Relaxed structures from a DFT study of these cases:
- bis(ethylcyclopentadienyl)ruthenium adsorbed on a full inhibitor layer of CF3COOH (bound by CF3COOH → C2O2F3* + ½ H2; 5.6 per nm²) on bare TiN(100)
- the reaction Ru(EtCp)2 → C14H17Ru* + H* (by C-H scission, on the surface's metal atoms; Ru(EtCp)2 = bis(ethylcyclopentadienyl)ruthenium) at a full inhibitor layer of CF3COOH (bound by CF3COOH → C2O2F3* + ½ H2; 5.6 per nm²) on bare TiN(100)
- the reaction [C2F3O2]* + Ru(EtCp)2 → EtCp* + [C2F3O2]Ru(EtCp)* (Ru(EtCp)2 = bis(ethylcyclopentadienyl)ruthenium) at a full inhibitor layer of CF3COOH (bound by CF3COOH → C2O2F3* + ½ H2; 5.6 per nm²) on bare TiN(100)
- bis(ethylcyclopentadienyl)ruthenium adsorbed on a full inhibitor layer of CF3COOH (bound by CF3COOH → C2O2F3* + ½ H2; 5.6 per nm²), less one molecule per cell, on bare TiN(100)
- the reaction [C2F3O2]* + Ru(EtCp)2 → EtCp* + [C2F3O2]Ru(EtCp)* (Ru(EtCp)2 = bis(ethylcyclopentadienyl)ruthenium) at a full inhibitor layer of CF3COOH (bound by CF3COOH → C2O2F3* + ½ H2; 5.6 per nm²), less one molecule per cell, on bare TiN(100)

They can include metastable forms and reference structures, such as a clean host or a free molecule. Learned potentials proposed many of the starting structures, and made any amorphous part.

A slab (C34F30H18N80O20RuTi80), relaxed in r2SCAN+rVV10 with the first 80 atoms held:
263
Lattice="13.3585 0 0 0 13.3585 0 0 0 30" pbc="T T F"
N 0 0 6
N 6.679 0 6
Ti 4.676 0.668 6
Ti 11.355 0.668 6
N 2.672 1.336 6
N 9.351 1.336 6
Ti 0.668 2.004 6
Ti 7.347 2.004 6
N 5.343 2.672 6
N 12.023 2.672 6
Ti 3.34 3.34 6
Ti 10.019 3.34 6
N 1.336 4.008 6
N 8.015 4.008 6
Ti 6.011 4.676 6
Ti 12.691 4.676 6
N 4.008 5.343 6
N 10.687 5.343 6
Ti 2.004 6.011 6
Ti 8.683 6.011 6
N 0 6.679 6
N 6.679 6.679 6
Ti 4.676 7.347 6
Ti 11.355 7.347 6
N 2.672 8.015 6
N 9.351 8.015 6
Ti 0.668 8.683 6
Ti 7.347 8.683 6
N 5.343 9.351 6
N 12.023 9.351 6
Ti 3.34 10.019 6
Ti 10.019 10.019 6
N 1.336 10.687 6
N 8.015 10.687 6
Ti 6.011 11.355 6
Ti 12.691 11.355 6
N 4.008 12.023 6
N 10.687 12.023 6
Ti 2.004 12.691 6
Ti 8.683 12.691 6
Ti 0 0 8.112
Ti 6.679 0 8.112
N 4.676 0.668 8.112
N 11.355 0.668 8.112
Ti 2.672 1.336 8.112
Ti 9.351 1.336 8.112
N 0.668 2.004 8.112
N 7.347 2.004 8.112
Ti 5.343 2.672 8.112
Ti 12.023 2.672 8.112
N 3.34 3.34 8.112
N 10.019 3.34 8.112
Ti 1.336 4.008 8.112
Ti 8.015 4.008 8.112
N 6.011 4.676 8.112
N 12.691 4.676 8.112
Ti 4.008 5.343 8.112
Ti 10.687 5.343 8.112
N 2.004 6.011 8.112
N 8.683 6.011 8.112
Ti 0 6.679 8.112
Ti 6.679 6.679 8.112
N 4.676 7.347 8.112
N 11.355 7.347 8.112
Ti 2.672 8.015 8.112
Ti 9.351 8.015 8.112
N 0.668 8.683 8.112
N 7.347 8.683 8.112
Ti 5.343 9.351 8.112
Ti 12.023 9.351 8.112
N 3.34 10.019 8.112
N 10.019 10.019 8.112
Ti 1.336 10.687 8.112
Ti 8.015 10.687 8.112
N 6.011 11.355 8.112
N 12.691 11.355 8.112
Ti 4.008 12.023 8.112
Ti 10.687 12.023 8.112
N 2.004 12.691 8.112
N 8.683 12.691 8.112
Ti 4.679 0.674 10.231
Ti 11.351 0.662 10.23
Ti 0.678 2.002 10.231
Ti 7.34 2 10.232
N 12.024 2.668 10.242
Ti 3.336 3.333 10.234
Ti 10.017 3.339 10.217
Ti 6.014 4.678 10.23
Ti 12.691 4.673 10.215
N 10.685 5.345 10.244
Ti 2.009 6.011 10.221
Ti 8.674 6.013 10.226
N 0.002 6.678 10.248
Ti 4.674 7.342 10.219
Ti 11.356 7.351 10.219
N 2.67 8.016 10.248
Ti 0.663 8.683 10.221
Ti 7.356 8.681 10.226
N 5.345 9.349 10.244
Ti 3.339 10.022 10.215
Ti 10.016 10.016 10.229
Ti 6.013 11.356 10.216
Ti 12.695 11.361 10.233
N 4.006 12.026 10.244
Ti 1.995 12.693 10.231
Ti 8.69 12.693 10.232
N 13.356 0.004 10.267
N 2.674 1.333 10.269
N 9.348 1.337 10.26
N 5.342 2.675 10.265
N 1.337 4.007 10.259
N 8.013 4.006 10.253
N 4.008 5.339 10.253
N 6.677 6.682 10.263
N 9.353 8.012 10.262
N 12.022 9.355 10.252
N 1.335 10.687 10.258
N 8.017 10.687 10.252
N 10.688 12.019 10.264
N 6.681 13.357 10.262
N 4.7 0.677 12.305
N 11.33 0.658 12.302
N 0.692 2.015 12.306
N 7.324 1.994 12.304
Ti 12.016 2.681 12.332
N 3.317 3.327 12.307
N 10.037 3.352 12.281
N 6.031 4.692 12.303
N 12.671 4.667 12.282
Ti 10.696 5.339 12.339
N 2.023 6.022 12.291
N 8.66 6.003 12.297
Ti -0.001 6.679 12.348
N 4.653 7.338 12.29
N 11.377 7.355 12.291
Ti 2.671 8.014 12.35
N 0.649 8.672 12.289
N 7.37 8.691 12.296
Ti 5.333 9.355 12.338
N 3.359 10.027 12.281
N 10 10.002 12.302
N 5.993 11.343 12.28
N 12.714 11.367 12.305
Ti 4.011 12.014 12.338
N 1.98 12.681 12.305
N 8.706 12.699 12.305
Ti 13.35 0.018 12.386
Ti 2.68 1.318 12.392
Ti 9.35 1.345 12.372
Ti 5.342 2.68 12.382
Ti 1.331 4.01 12.37
Ti 8.017 4.017 12.355
Ti 4.008 5.346 12.358
Ti 6.668 6.697 12.383
Ti 9.363 7.997 12.381
Ti 12.023 9.347 12.355
Ti 1.34 10.684 12.367
Ti 8.013 10.675 12.353
Ti 10.689 12.013 12.379
Ti 6.68 13.347 12.375
O 12.138 2.434 14.337
O 10.545 5.588 14.35
O 5.487 9.108 14.345
O 3.899 12.27 14.339
O 13.149 0.418 14.435
O 2.907 0.933 14.446
O 9.17 1.699 14.404
O 5.155 3.035 14.428
O 8.152 3.712 14.382
O 1.141 4.36 14.413
O 4.138 5.048 14.371
O 0.143 6.382 14.366
O 6.51 7.102 14.432
O 9.538 7.603 14.428
O 2.538 8.322 14.368
O 11.905 9.646 14.371
O 1.544 10.346 14.404
O 7.882 10.975 14.375
O 10.899 11.665 14.428
O 6.874 12.992 14.417
C 12.628 1.445 14.931
C 8.607 2.684 14.94
C 4.61 4.037 14.949
C 0.643 5.384 14.938
C 9.993 6.551 14.936
C 6.069 8.164 14.932
C 2.067 9.337 14.935
C 11.463 10.671 14.945
C 7.46 12.013 14.939
C 3.457 13.279 14.94
C 6.335 8.4 16.439
C 7.813 12.147 16.439
C 12.575 1.527 16.47
C 8.371 2.583 16.465
C 4.411 4.03 16.483
C 0.702 5.488 16.48
C 9.804 6.365 16.461
C 2.1 9.297 16.481
C 11.746 10.72 16.464
F 8.855 12.992 16.508
C 3.656 13.248 16.474
F 7.649 8.565 16.609
F 12.958 11.282 16.63
F 7.346 1.75 16.669
F 3.222 3.455 16.737
F 8.505 6.194 16.714
F 1.854 6.09 16.809
F 4.406 0.928 16.85
F 11.993 2.649 16.88
F 10.458 5.287 16.898
F 13.053 6.221 16.95
F 3.135 8.581 16.917
F 0.971 8.719 16.915
F 5.722 9.504 16.867
F 4.262 12.13 16.853
F 11.883 0.493 16.958
F 0.455 1.486 16.968
F 8.064 3.755 17
F 4.393 5.267 16.967
F 11.773 9.502 16.991
F 2.172 10.516 17.004
F 8.189 10.992 16.971
F 9.447 2.104 17.093
F 5.355 3.347 17.114
F 0.672 4.296 17.066
F 10.233 7.428 17.138
F 10.854 11.442 17.127
F 2.478 13.323 17.099
F 5.932 7.37 17.178
F 6.81 12.635 17.157
H 0.316 12.854 18.44
H 10.037 13.258 18.583
H 2.4 1.697 18.998
H 13.339 2.146 19.444
H 10.754 2.371 19.46
C 0.334 12.697 19.504
H 8.23 2.298 19.615
C 10.059 13.065 19.643
H 0.143 10.474 19.67
H 2.181 3.269 19.768
H 9.844 10.841 19.77
C 2.082 2.193 19.915
H 8.886 3.854 20.131
C 0.241 11.432 20.157
C 0.636 1.826 20.257
C 9.961 11.789 20.272
C 10.247 2.181 20.41
C 8.843 2.79 20.371
C 0.459 0.361 20.498
C 10.199 0.708 20.652
H 2.761 1.891 20.714
Ru 11.901 12.678 20.766
H 0.313 2.374 21.148
H 10.843 2.664 21.19
H 8.34 2.674 21.332
C 0.306 11.661 21.565
C 10.039 11.992 21.683
C 0.442 13.067 21.772
C 10.187 0.036 21.916
H 0.268 10.905 22.334
H 9.99 11.224 22.439
H 0.523 0.205 22.727
H 10.273 0.513 22.881

A slab (C34F30H18N80O20RuTi80), relaxed in r2SCAN+rVV10 with the first 80 atoms held:
263
Lattice="13.3585 0 0 0 13.3585 0 0 0 30" pbc="T T F"
N 0 0 6
N 6.679 0 6
Ti 4.676 0.668 6
Ti 11.355 0.668 6
N 2.672 1.336 6
N 9.351 1.336 6
Ti 0.668 2.004 6
Ti 7.347 2.004 6
N 5.343 2.672 6
N 12.023 2.672 6
Ti 3.34 3.34 6
Ti 10.019 3.34 6
N 1.336 4.008 6
N 8.015 4.008 6
Ti 6.011 4.676 6
Ti 12.691 4.676 6
N 4.008 5.343 6
N 10.687 5.343 6
Ti 2.004 6.011 6
Ti 8.683 6.011 6
N 0 6.679 6
N 6.679 6.679 6
Ti 4.676 7.347 6
Ti 11.355 7.347 6
N 2.672 8.015 6
N 9.351 8.015 6
Ti 0.668 8.683 6
Ti 7.347 8.683 6
N 5.343 9.351 6
N 12.023 9.351 6
Ti 3.34 10.019 6
Ti 10.019 10.019 6
N 1.336 10.687 6
N 8.015 10.687 6
Ti 6.011 11.355 6
Ti 12.691 11.355 6
N 4.008 12.023 6
N 10.687 12.023 6
Ti 2.004 12.691 6
Ti 8.683 12.691 6
Ti 0 0 8.112
Ti 6.679 0 8.112
N 4.676 0.668 8.112
N 11.355 0.668 8.112
Ti 2.672 1.336 8.112
Ti 9.351 1.336 8.112
N 0.668 2.004 8.112
N 7.347 2.004 8.112
Ti 5.343 2.672 8.112
Ti 12.023 2.672 8.112
N 3.34 3.34 8.112
N 10.019 3.34 8.112
Ti 1.336 4.008 8.112
Ti 8.015 4.008 8.112
N 6.011 4.676 8.112
N 12.691 4.676 8.112
Ti 4.008 5.343 8.112
Ti 10.687 5.343 8.112
N 2.004 6.011 8.112
N 8.683 6.011 8.112
Ti 0 6.679 8.112
Ti 6.679 6.679 8.112
N 4.676 7.347 8.112
N 11.355 7.347 8.112
Ti 2.672 8.015 8.112
Ti 9.351 8.015 8.112
N 0.668 8.683 8.112
N 7.347 8.683 8.112
Ti 5.343 9.351 8.112
Ti 12.023 9.351 8.112
N 3.34 10.019 8.112
N 10.019 10.019 8.112
Ti 1.336 10.687 8.112
Ti 8.015 10.687 8.112
N 6.011 11.355 8.112
N 12.691 11.355 8.112
Ti 4.008 12.023 8.112
Ti 10.687 12.023 8.112
N 2.004 12.691 8.112
N 8.683 12.691 8.112
Ti 4.679 0.674 10.231
Ti 11.351 0.662 10.23
Ti 0.678 2.002 10.231
Ti 7.34 2 10.232
N 12.024 2.669 10.242
Ti 3.336 3.333 10.234
Ti 10.017 3.339 10.217
Ti 6.014 4.678 10.23
Ti 12.691 4.673 10.215
N 10.685 5.345 10.244
Ti 2.009 6.011 10.221
Ti 8.675 6.013 10.226
N 0.002 6.678 10.247
Ti 4.674 7.342 10.219
Ti 11.356 7.351 10.219
N 2.67 8.016 10.248
Ti 0.663 8.683 10.221
Ti 7.356 8.681 10.225
N 5.345 9.349 10.243
Ti 3.339 10.022 10.215
Ti 10.017 10.016 10.229
Ti 6.013 11.356 10.216
Ti 12.695 11.361 10.233
N 4.006 12.026 10.244
Ti 1.995 12.694 10.231
Ti 8.69 12.694 10.232
N 6.681 -0.001 10.262
N 13.356 0.004 10.267
N 2.675 1.333 10.269
N 9.349 1.337 10.26
N 5.342 2.675 10.265
N 1.337 4.007 10.259
N 8.013 4.007 10.253
N 4.008 5.339 10.253
N 6.677 6.682 10.263
N 9.353 8.012 10.262
N 12.022 9.355 10.251
N 1.335 10.687 10.258
N 8.017 10.687 10.252
N 10.688 12.019 10.264
N 4.7 0.677 12.305
N 11.33 0.658 12.303
N 0.692 2.016 12.305
N 7.324 1.994 12.304
Ti 12.016 2.681 12.332
N 3.317 3.327 12.306
N 10.037 3.352 12.281
N 6.031 4.692 12.302
N 12.671 4.667 12.281
Ti 10.696 5.339 12.339
N 2.023 6.022 12.291
N 8.66 6.003 12.297
Ti 0 6.68 12.348
N 4.653 7.338 12.29
N 11.377 7.356 12.29
Ti 2.671 8.014 12.349
N 0.649 8.673 12.289
N 7.37 8.691 12.296
Ti 5.333 9.356 12.338
N 3.359 10.027 12.281
N 10 10.003 12.302
N 5.993 11.343 12.279
N 12.714 11.367 12.305
Ti 4.011 12.014 12.338
N 1.98 12.681 12.305
N 8.706 12.699 12.305
Ti 13.351 0.018 12.386
Ti 2.681 1.318 12.392
Ti 9.35 1.345 12.371
Ti 5.342 2.681 12.381
Ti 1.331 4.01 12.369
Ti 8.018 4.017 12.355
Ti 4.008 5.347 12.358
Ti 6.668 6.697 12.383
Ti 9.363 7.997 12.381
Ti 12.023 9.347 12.355
Ti 1.34 10.685 12.367
Ti 8.013 10.675 12.352
Ti 10.689 12.013 12.379
Ti 6.68 13.347 12.375
O 12.139 2.434 14.337
O 10.545 5.589 14.35
O 5.487 9.109 14.345
O 3.898 12.27 14.339
O 13.15 0.418 14.435
O 2.906 0.933 14.446
O 9.169 1.699 14.404
O 5.154 3.035 14.427
O 8.151 3.712 14.382
O 1.14 4.36 14.412
O 4.138 5.048 14.37
O 0.143 6.382 14.365
O 6.51 7.102 14.431
O 9.537 7.604 14.427
O 2.537 8.321 14.367
O 11.906 9.645 14.371
O 1.544 10.345 14.404
O 7.881 10.974 14.374
O 10.9 11.664 14.429
O 6.872 12.991 14.415
C 12.631 1.446 14.931
C 8.605 2.684 14.939
C 4.608 4.037 14.948
C 0.642 5.383 14.937
C 9.991 6.551 14.935
C 6.068 8.164 14.932
C 2.065 9.336 14.934
C 11.463 10.67 14.945
C 7.457 12.012 14.938
C 3.454 13.278 14.941
C 6.328 8.398 16.44
C 7.808 12.145 16.438
C 12.576 1.527 16.47
C 8.366 2.581 16.464
C 4.407 4.027 16.483
C 0.696 5.485 16.479
C 9.797 6.363 16.46
C 2.094 9.292 16.48
C 11.741 10.718 16.466
F 8.85 12.99 16.507
C 3.646 13.244 16.476
F 7.642 8.562 16.616
F 12.954 11.276 16.636
F 7.34 1.748 16.664
F 3.219 3.45 16.734
F 8.496 6.191 16.707
F 1.846 6.088 16.813
F 4.393 0.924 16.858
F 11.988 2.644 16.881
F 10.449 5.285 16.897
F 13.044 6.216 16.946
F 3.125 8.574 16.918
F 0.962 8.714 16.909
F 5.713 9.501 16.868
F 4.254 12.126 16.855
F 11.888 0.488 16.955
F 0.455 1.491 16.971
F 8.057 3.752 17
F 4.387 5.263 16.968
F 11.763 9.499 16.993
F 2.166 10.51 17.007
F 8.184 10.99 16.97
F 9.44 2.102 17.094
F 5.352 3.345 17.113
F 0.665 4.292 17.063
F 10.223 7.425 17.14
F 10.848 11.442 17.125
F 2.466 13.315 17.097
F 5.923 7.366 17.176
F 6.805 12.632 17.155
H 0.292 12.856 18.476
H 10.036 13.299 18.56
H 2.326 1.701 19.001
H 13.262 2.165 19.438
H 10.724 2.41 19.484
C 0.295 12.717 19.544
H 8.195 2.322 19.581
C 10.029 13.097 19.618
H 2.106 3.294 19.725
H 0.111 10.496 19.745
H 9.826 10.869 19.716
C 2.007 2.222 19.904
H 8.833 3.877 20.126
C 0.201 11.463 20.218
C 9.92 11.813 20.232
C 0.562 1.862 20.256
C 10.195 2.206 20.419
C 8.79 2.81 20.354
C 0.392 0.4 20.523
C 10.145 0.73 20.642
H 2.687 1.944 20.711
Ru 11.843 12.703 20.775
H 0.241 2.423 21.138
H 10.77 2.681 21.218
H 8.267 2.682 21.304
C 0.238 11.716 21.623
C 9.969 12.002 21.647
C 0.358 13.128 21.808
C 10.108 0.043 21.898
H 0.183 10.974 22.405
H 9.916 11.224 22.394
H 0.406 0.284 22.757
H 10.18 0.51 22.87

A slab (C32F27H18N80O18RuTi80), relaxed in r2SCAN+rVV10 with the first 80 atoms held:
256
Lattice="13.3585 0 0 0 13.3585 0 0 0 30" pbc="T T F"
N 0 0 6
N 6.679 0 6
Ti 4.676 0.668 6
Ti 11.355 0.668 6
N 2.672 1.336 6
N 9.351 1.336 6
Ti 0.668 2.004 6
Ti 7.347 2.004 6
N 5.343 2.672 6
N 12.023 2.672 6
Ti 3.34 3.34 6
Ti 10.019 3.34 6
N 1.336 4.008 6
N 8.015 4.008 6
Ti 6.011 4.676 6
Ti 12.691 4.676 6
N 4.008 5.343 6
N 10.687 5.343 6
Ti 2.004 6.011 6
Ti 8.683 6.011 6
N 0 6.679 6
N 6.679 6.679 6
Ti 4.676 7.347 6
Ti 11.355 7.347 6
N 2.672 8.015 6
N 9.351 8.015 6
Ti 0.668 8.683 6
Ti 7.347 8.683 6
N 5.343 9.351 6
N 12.023 9.351 6
Ti 3.34 10.019 6
Ti 10.019 10.019 6
N 1.336 10.687 6
N 8.015 10.687 6
Ti 6.011 11.355 6
Ti 12.691 11.355 6
N 4.008 12.023 6
N 10.687 12.023 6
Ti 2.004 12.691 6
Ti 8.683 12.691 6
Ti 0 0 8.112
Ti 6.679 0 8.112
N 4.676 0.668 8.112
N 11.355 0.668 8.112
Ti 2.672 1.336 8.112
Ti 9.351 1.336 8.112
N 0.668 2.004 8.112
N 7.347 2.004 8.112
Ti 5.343 2.672 8.112
Ti 12.023 2.672 8.112
N 3.34 3.34 8.112
N 10.019 3.34 8.112
Ti 1.336 4.008 8.112
Ti 8.015 4.008 8.112
N 6.011 4.676 8.112
N 12.691 4.676 8.112
Ti 4.008 5.343 8.112
Ti 10.687 5.343 8.112
N 2.004 6.011 8.112
N 8.683 6.011 8.112
Ti 0 6.679 8.112
Ti 6.679 6.679 8.112
N 4.676 7.347 8.112
N 11.355 7.347 8.112
Ti 2.672 8.015 8.112
Ti 9.351 8.015 8.112
N 0.668 8.683 8.112
N 7.347 8.683 8.112
Ti 5.343 9.351 8.112
Ti 12.023 9.351 8.112
N 3.34 10.019 8.112
N 10.019 10.019 8.112
Ti 1.336 10.687 8.112
Ti 8.015 10.687 8.112
N 6.011 11.355 8.112
N 12.691 11.355 8.112
Ti 4.008 12.023 8.112
Ti 10.687 12.023 8.112
N 2.004 12.691 8.112
N 8.683 12.691 8.112
Ti 4.681 0.669 10.229
Ti 11.352 0.677 10.227
Ti 0.669 1.986 10.221
Ti 7.34 2.005 10.231
Ti 3.355 3.327 10.22
Ti 10.025 3.343 10.229
N 1.335 4.006 10.238
Ti 6.012 4.68 10.229
Ti 12.665 4.664 10.229
Ti 2.026 6.021 10.22
Ti 8.685 6.004 10.23
N -0.001 6.68 10.238
Ti 4.672 7.344 10.22
Ti 11.342 7.361 10.222
N 2.669 8.018 10.246
N 9.347 8.015 10.249
Ti 0.664 8.703 10.223
Ti 7.352 8.684 10.224
Ti 3.342 10.014 10.229
Ti 10.017 10.019 10.221
Ti 6.005 11.355 10.224
Ti 12.696 11.359 10.23
N 10.688 12.025 10.248
Ti 2.003 12.68 10.231
Ti 8.685 12.696 10.221
N 6.68 -0.001 10.259
N 2.674 1.329 10.256
N 9.349 1.341 10.257
N 5.348 2.672 10.26
N 12.025 2.669 10.258
N 8.016 4.006 10.261
N 4.011 5.339 10.251
N 10.685 5.348 10.259
N 6.68 6.68 10.257
N 5.345 9.348 10.255
N 12.021 9.358 10.261
N 1.338 10.687 10.265
N 8.013 10.69 10.251
N 4.007 12.022 10.257
N -0.001 13.355 10.255
Ti 1.334 4.012 12.222
Ti 0.001 6.68 12.22
N 4.698 0.678 12.301
N 11.335 0.663 12.295
N 0.694 2.014 12.295
N 7.327 1.994 12.306
N 3.314 3.325 12.294
N 10.047 3.356 12.299
N 6.033 4.686 12.305
N 8.663 6.003 12.301
N 4.652 7.331 12.288
N 11.38 7.367 12.297
Ti 2.671 7.998 12.345
N 0.641 8.67 12.299
N 7.366 8.694 12.293
N 3.36 10.023 12.305
N 9.997 10.012 12.292
N 5.99 11.342 12.295
N 12.712 11.364 12.302
Ti 10.675 12.033 12.344
N 1.983 12.675 12.303
N 8.703 12.705 12.291
Ti 2.674 1.326 12.363
Ti 9.352 1.344 12.363
Ti 5.342 2.681 12.372
Ti 12.033 2.674 12.372
Ti 8.017 4.008 12.371
N 12.701 4.683 12.37
Ti 3.999 5.341 12.357
Ti 10.698 5.352 12.372
N 1.992 6.002 12.351
Ti 6.675 6.679 12.365
Ti 9.351 8.016 12.35
Ti 5.34 9.347 12.36
Ti 12.01 9.373 12.378
Ti 1.347 10.665 12.386
Ti 8.013 10.684 12.354
Ti 4.005 12.02 12.364
Ti -0.001 13.354 12.359
Ti 6.685 13.355 12.37
O 13.224 0.315 14.397
O 2.85 1.006 14.41
O 9.224 1.673 14.398
O 12.247 2.35 14.406
O 5.143 3.012 14.421
O 8.213 3.691 14.4
O 4.114 5.022 14.374
O 10.545 5.729 14.406
O 6.514 7.012 14.399
O 9.491 7.726 14.375
O 2.489 8.233 14.357
O 5.5 9.028 14.386
O 11.859 9.771 14.442
O 7.875 10.993 14.371
O 10.836 11.778 14.356
O 3.862 12.348 14.385
O 6.88 13.016 14.405
O 1.522 10.268 14.454
C 3.397 0.012 14.944
C 12.803 1.36 14.944
C 8.765 2.703 14.944
C 4.568 3.996 14.941
C 10.014 6.735 14.935
C 6.032 8.035 14.94
C 1.95 9.201 14.949
C 11.426 10.838 14.94
C 7.395 12.005 14.937
C 11.718 11.091 16.441
C 3.606 0.05 16.475
C 13.063 1.513 16.459
C 8.956 2.822 16.474
C 4.262 3.939 16.453
C 9.967 6.741 16.476
C 6.173 8.132 16.475
C 1.715 8.947 16.459
C 7.413 11.957 16.482
F 0.56 2.53 16.626
F 2.965 3.619 16.581
F 0.428 8.57 16.608
F 13.04 11.21 16.598
F 4.893 0.34 16.705
F 9.984 3.658 16.699
F 7.311 8.792 16.741
F 8.876 6.077 16.879
F 2.481 7.952 16.903
F 6.301 11.335 16.902
F 8.471 11.275 16.922
F 11.145 12.219 16.857
F 0.234 0.419 16.99
F 9.243 1.657 17.036
F 4.451 5.125 17.028
F 11.051 6.154 16.986
F 6.248 6.937 17.047
F 9.9 7.979 16.957
F 5.155 8.802 17.013
F 3.336 12.223 17.02
F 7.444 13.172 17.014
F 2.859 0.974 17.065
F 11.937 1.798 17.116
F 4.995 3.034 17.087
F 7.867 3.326 17.053
H 0.621 6.05 17.115
F 1.937 10.017 17.208
F 11.294 10.089 17.21
C 0.707 5.496 18.036
H 12.142 4.356 18.128
C 13.089 4.608 18.576
H 2.717 6.102 18.813
C 1.815 5.523 18.935
H 11.208 8 19.104
H 0.273 9.119 19.36
H 10.203 5.232 19.465
H 9.241 6.704 19.604
C 0.224 4.072 19.804
C 11.885 7.843 19.929
C 1.518 4.648 20.024
Ru 0.044 6.265 19.967
C 9.597 5.828 20.15
C 13.175 8.439 20.062
H 13.136 2.051 20.226
H 8.722 5.242 20.434
H 11.806 3.155 20.494
C 12.886 3.039 20.632
H 2.161 4.456 20.869
C 11.648 7.004 21.066
C 0.39 7.975 21.283
C 10.405 6.232 21.377
H 1.361 8.244 21.67
C 12.81 7.092 21.898
H 10.681 5.344 21.954
H 9.777 6.84 22.04
C 13.233 3.079 22.114
H 0.936 2.89 22.279
H 12.998 4.057 22.538
H 12.674 2.32 22.663
H 12.944 6.58 22.84
